Relaxed crystal structures

CrO3 (Pnma), relaxed in r2SCAN+rVV10:
{"group": "Pbnm", "cell": {"a": 4.51, "b": 12.351, "c": 3.461}, "sites": [["Cr", "4c", 0.1286, 0.0954, 0.25], ["O", "4c", 0.5243, 0.4412, 0.25], ["O", "4c", 0.4748, 0.093, 0.25], ["O", "4c", 0.0319, 0.2167, 0.25]]}

CrO3 (P4/nmm), relaxed in r2SCAN+rVV10:
{"group": "P4/nmm", "origin": 2, "cell": {"a": 4.847, "c": 4.427}, "sites": [["Cr", "2c", 0.25, 0.25, 0.1014], ["O", "2c", 0.25, 0.25, 0.4523], ["O", "4d", 0, 0, 0]]}

CrO3 (R3), relaxed in r2SCAN+rVV10:
{"group": "R3", "cell": {"a": 13.526, "c": 4.554}, "sites": [["Cr", "3a", 0, 0, 0], ["Cr", "9b", 0.2005, 0.0933, 0.5031], ["O", "9b", 0.1086, 0.1075, 0.2797], ["O", "9b", 0.1155, 0.013, 0.8153], ["O", "9b", 0.297, 0.2133, 0.6093], ["O", "9b", 0.2533, 0.0285, 0.3414]]}

CrO3 (C2/m), relaxed in r2SCAN+rVV10:
{"group": "C2/m", "cell": {"a": 9.216, "b": 9.133, "c": 4.571, "beta": 98.83}, "sites": [["Cr", "4g", 0, 0.2482, 0], ["Cr", "4i", 0.2465, 0, 0.7893], ["O", "4i", 0.1926, 0, 0.3651], ["O", "4i", 0.3029, 0, 0.2148], ["O", "8j", 0.1011, 0.1483, 0.8118], ["O", "8j", 0.1074, 0.3519, 0.2366]]}

CrO3 (Cm), relaxed in r2SCAN+rVV10:
{"group": "Cm", "cell": {"a": 8.371, "b": 5.472, "c": 6.609, "beta": 93.87}, "sites": [["Cr", "2a", 0, 0, 0], ["Cr", "2a", 0.3036, 0, 0.4678], ["Cr", "2a", 0.6506, 0, 0.224], ["O", "2a", 0.3354, 0, 0.7593], ["O", "2a", 0.4302, 0, 0.287], ["O", "2a", 0.4714, 0, 0.6738], ["O", "2a", 0.8726, 0, 0.1801], ["O", "2a", 0.9121, 0, 0.7813], ["O", "4b", 0.1133, 0.2515, 0.0261], ["O", "4b", 0.1947, 0.2453, 0.432]]}

CrO3 (P-1), relaxed in r2SCAN+rVV10:
{"group": "P-1", "cell": {"a": 3.578, "b": 4.586, "c": 6.206, "alpha": 88, "beta": 82.35, "gamma": 89.78}, "sites": [["Cr", "2i", 0.2104, 0.1169, 0.1685], ["O", "2i", 0.1722, 0.9648, 0.4398], ["O", "2i", 0.204, 0.4534, 0.184], ["O", "2i", 0.279, 0.9984, 0.8735]]}

CrO3 (P-1), relaxed in r2SCAN+rVV10:
{"group": "P-1", "cell": {"a": 3.527, "b": 4.549, "c": 12.356, "alpha": 97.53, "beta": 86.2, "gamma": 89.88}, "sites": [["Cr", "2i", 0.1727, 0.0348, 0.8324], ["Cr", "2i", 0.7138, 0.7153, 0.653], ["O", "2i", 0.167, 0.9505, 0.9697], ["O", "2i", 0.1687, 0.3776, 0.8398], ["O", "2i", 0.206, 0.8343, 0.6856], ["O", "2i", 0.6781, 0.9099, 0.8091], ["O", "2i", 0.7141, 0.3729, 0.6546], ["O", "2i", 0.7426, 0.7711, 0.5306]]}

CrO3 (R3), relaxed in r2SCAN+rVV10:
{"group": "R3", "cell": {"a": 6.667, "c": 14.298}, "sites": [["Cr", "9b", 0.5423, 0.5468, 0.0334], ["O", "9b", 0.5254, 0.5493, 0.1416], ["O", "9b", 0.5785, 0.8001, -0.0051], ["O", "9b", 0.7995, 0.5776, 1.0065]]}

CrO3 (P-1), relaxed in r2SCAN+U+rVV10:
{"group": "P-1", "cell": {"a": 3.535, "b": 4.559, "c": 12.335, "alpha": 97.82, "beta": 86.24, "gamma": 89.85}, "sites": [["Cr", "2i", 0.1736, 0.0377, 0.8324], ["Cr", "2i", 0.7141, 0.7159, 0.6533], ["O", "2i", 0.1684, 0.954, 0.9701], ["O", "2i", 0.1699, 0.38, 0.8396], ["O", "2i", 0.2064, 0.8341, 0.6857], ["O", "2i", 0.679, 0.9124, 0.8091], ["O", "2i", 0.7147, 0.3741, 0.6544], ["O", "2i", 0.7426, 0.7716, 0.5307]]}
